Relaxed structures: CaMn2NP

In CaMn2NP, every Ca atom was replaced by Mg or Ba. Each began in the structure of CaMn2NP, and the atoms and the lattice relaxed within its symmetry.

CaMn2NP (Cmcm), spin-polarized, relaxed in PBEsol (VASP):
{"group": "Cmcm", "cell": {"a": 3.565, "b": 10.298, "c": 6.744}, "sites": [["Ca", "4c", 0, 0.4575, 0.75], ["Mn", "8f", 0, 0.1679, 0.5552], ["N", "4a", 0, 0, 0], ["P", "4c", 0, 0.2671, 0.25]]}

CaMn2NP (Cmcm), spin-polarized, relaxed in r2SCAN (VASP) (doubtful):
{"group": "Cmcm", "cell": {"a": 3.592, "b": 11.005, "c": 6.939}, "sites": [["Ca", "4c", 0, 0.4641, 0.75], ["Mn", "8f", 0, 0.1676, 0.555], ["N", "4a", 0, 0, 0], ["P", "4c", 0, 0.2642, 0.25]]}

MgMn2NP (Cmcm), relaxed in r2SCAN (VASP):
{"group": "Cmcm", "cell": {"a": 3.065, "b": 11.148, "c": 6.559}, "sites": [["Mg", "4c", 0, 0.4762, 0.75], ["Mn", "8f", 0, 0.158, 0.5409], ["N", "4a", 0, 0, 0], ["P", "4c", 0, 0.2598, 0.25]]}

BaMn2NP (Cmcm), spin-polarized, not the ground state, relaxed in r2SCAN (VASP) (doubtful):
{"group": "Cmcm", "cell": {"a": 4.082, "b": 12.203, "c": 7.648}, "sites": [["Ba", "4c", 0, 0.4518, 0.75], ["Mn", "8f", 0, 0.1563, 0.5571], ["N", "4a", 0, 0, 0], ["P", "4c", 0, 0.2751, 0.25]]}
